Relaxed point defects in CdSb2 (I4122)

Each is one defect in a periodic cell, named by the atoms that it adds and removes. Nearby atoms may have rearranged, and its site needn't be the most stable one. Unless it was free, the lattice is the bulk crystal's, which may come from another functional.

One interstitial O atom (Cd16OSb32, charge -2), loosely relaxed in r2SCAN+rVV10:
49
Lattice="-8.6496 8.6496 0 -8.6496 -8.6496 0 -8.6496 0 10.0822" pbc="T T T"
Cd -8.579 8.534 0.051
Sb -12.44 -2.151 0.637
Sb -4.628 2.161 0.615
Sb -3.975 -2.207 0.733
Sb -13.338 2.147 0.661
Cd -8.533 4.696 1.202
Cd -8.526 -4.234 1.312
Sb -10.64 -0.258 1.859
Sb -2.181 -0.308 1.893
Sb -6.43 0.357 1.913
Sb -15.119 0.364 1.957
Cd -12.889 -4.308 2.482
Cd -12.906 4.21 2.588
Sb -8.303 2.315 2.896
Sb -8.95 -2.096 3.217
Sb -16.917 2.209 3.177
Sb -17.687 -2.029 3.265
Cd -12.828 0.08 3.735
Cd -4.298 0.017 3.835
Sb -15.09 -4.577 4.271
Sb -10.78 -3.904 4.429
Sb -10.847 4.826 4.446
Sb -15.086 3.974 4.477
O -9.028 1.89 4.706
Cd -17.34 0.143 5.121
Cd -8.651 -0.192 5.284
Sb -13.384 -6.422 5.621
Sb -12.666 -2.141 5.643
Sb -13.26 2.167 5.691
Sb -12.654 6.551 5.762
Cd -17.496 -4.943 6.1
Cd -17.303 4.281 6.346
Sb -15.078 -8.233 7.013
Sb -19.411 -0.378 7.024
Sb -10.939 -0.357 7.043
Sb -15.101 0.417 6.965
Cd -12.938 -4.313 7.525
Cd -12.869 4.278 7.63
Sb -17.509 -2.264 7.992
Sb -17.776 6.458 8.214
Sb -16.915 2.185 8.289
Sb -16.903 -6.508 8.358
Cd -13.08 -0.113 8.935
Cd -21.6 -0.018 8.872
Sb -19.285 -3.955 9.445
Sb -15.068 -4.652 9.468
Sb -15.059 3.996 9.471
Sb -19.503 4.611 9.512
Cd -17.101 -0.231 9.991

One interstitial O atom (Cd16OSb32), loosely relaxed in r2SCAN+rVV10:
49
Lattice="-8.6496 8.6496 0 -8.6496 -8.6496 0 -8.6496 0 10.0822" pbc="T T T"
Cd -17.202 -0.098 0.071
Sb -13.348 2.191 0.647
Sb -12.535 -2.147 0.682
Sb -3.967 -2.142 0.661
Sb -4.698 2.135 0.751
Cd -8.529 4.771 1.107
Cd -8.581 -4.297 1.287
Sb -10.735 -0.301 1.89
Sb -2.132 -0.343 1.902
Sb -6.479 0.27 1.995
Sb -15.092 0.394 1.968
Cd -13.023 4.35 2.523
Cd -12.91 -4.293 2.593
Sb -8.098 2.434 2.865
Sb -8.993 -2.132 3.162
Sb -16.932 2.193 3.183
Sb -17.657 -2.098 3.252
Cd -4.23 0.045 3.832
Cd -12.848 0.059 3.801
O -9.108 1.773 4.431
Sb -10.876 4.776 4.369
Sb -15.082 -4.533 4.453
Sb -10.76 -3.899 4.486
Sb -15.124 3.984 4.465
Cd -17.292 0.114 5.126
Cd -8.505 -0.222 5.186
Sb -13.353 -6.439 5.658
Sb -12.586 -2.09 5.717
Sb -13.321 2.19 5.704
Sb -12.619 6.537 5.736
Cd -8.998 3.49 6.01
Cd -17.293 4.272 6.384
Sb -19.387 -0.397 7.015
Sb -10.807 -0.296 7.005
Sb -15.094 0.386 6.984
Sb -6.397 0.378 7.015
Cd -12.953 -4.295 7.535
Cd -12.882 4.321 7.592
Sb -17.568 -2.285 8.096
Sb -17.718 6.484 8.226
Sb -16.897 -6.539 8.319
Sb -16.912 2.156 8.292
Cd -21.54 0.015 8.888
Cd -12.934 0.05 8.889
Sb -15.114 -4.648 9.436
Sb -19.386 -3.958 9.489
Sb -15.055 3.951 9.468
Sb -19.503 4.666 9.493
Cd -17.188 -0.211 10.033
